Relaxed structures: I4/mmm Dy2O2Te(103) on F-43m GaAs(110)

2 cells of Dy2O2Te(103) on 3 of GaAs(110), with [010] along [1-10]; the film is strained by +2.5% and −0.4% in the plane and −0.2% along its normal. The learned potential PET-MAD placed the film on the substrate, for up to three pairs of terminations. DFT then relaxed up to 6 Å on each side of the interface, with the rest of the substrate held and the rest of the film rigid, and the same atoms of each slab alone.

The strained slab of I4/mmm Dy2O2Te(103) alone (32 Dy, 32 O and 16 Te atoms), relaxed in r2SCAN+rVV10:
80
Lattice="3.9949 0 0 0 16.9491 0 0 0 34.56" pbc="T T F"
O 1.09 3.391 6.747
O 3.098 11.866 6.748
Dy 3.089 2.632 7.424
Te 3.084 8.146 7.351
Dy 1.1 11.107 7.424
Te 1.11 16.621 7.351
Dy 1.09 5.487 7.494
Dy 3.098 13.962 7.494
O 3.087 4.691 8.136
O 1.101 13.166 8.136
O 1.091 5.932 9.614
O 3.097 14.406 9.614
Te 1.072 2.392 10.185
Dy 1.093 8.093 10.16
Te 3.104 10.867 10.186
Dy 3.094 16.567 10.161
Dy 3.088 5.201 10.324
Dy 1.099 13.676 10.324
O 3.091 7.323 10.928
O 1.097 15.797 10.928
O 3.092 0.163 12.341
O 1.094 8.637 12.341
Dy 3.092 2.284 13.011
Te 1.096 5.081 13.043
Dy 1.095 10.758 13.011
Te 3.094 13.555 13.043
Dy 3.093 7.869 13.068
Dy 1.095 16.344 13.068
O 1.094 1.515 13.736
O 3.092 9.99 13.736
O 3.092 2.83 15.168
O 1.094 11.304 15.168
Dy 3.092 4.95 15.838
Dy 1.095 13.425 15.838
Dy 1.095 2.062 15.895
Te 1.096 7.747 15.869
Dy 3.093 10.536 15.895
Te 3.094 16.222 15.869
O 1.094 4.182 16.563
O 3.092 12.656 16.563
O 3.092 5.497 17.995
O 1.094 13.971 17.995
Te 3.094 1.94 18.696
Dy 1.095 4.729 18.722
Dy 3.092 7.617 18.664
Te 1.096 10.414 18.696
Dy 3.093 13.203 18.722
Dy 1.095 16.092 18.664
O 1.094 6.849 19.39
O 3.092 15.323 19.39
O 3.092 8.164 20.821
O 1.094 16.638 20.821
Dy 1.095 1.81 21.491
Te 3.094 4.607 21.523
Dy 1.095 7.395 21.548
Dy 3.092 10.284 21.491
Te 1.096 13.081 21.523
Dy 3.093 15.87 21.548
O 3.092 1.041 22.217
O 1.094 9.516 22.217
O 1.095 2.359 23.63
O 3.092 10.833 23.63
Dy 1.094 4.482 24.234
Dy 3.091 12.956 24.234
Dy 3.092 1.581 24.401
Te 3.094 7.303 24.381
Dy 1.095 10.056 24.401
Te 1.097 15.777 24.381
O 3.091 3.744 24.951
O 1.094 12.219 24.951
O 1.096 5.001 26.43
O 3.093 13.475 26.43
Dy 3.092 4.204 27.071
Dy 1.09 7.06 27.147
Dy 1.095 12.678 27.071
Dy 3.088 15.535 27.147
Te 1.095 1.519 27.214
Te 3.093 9.994 27.214
O 3.093 6.294 27.831
O 1.095 14.769 27.831
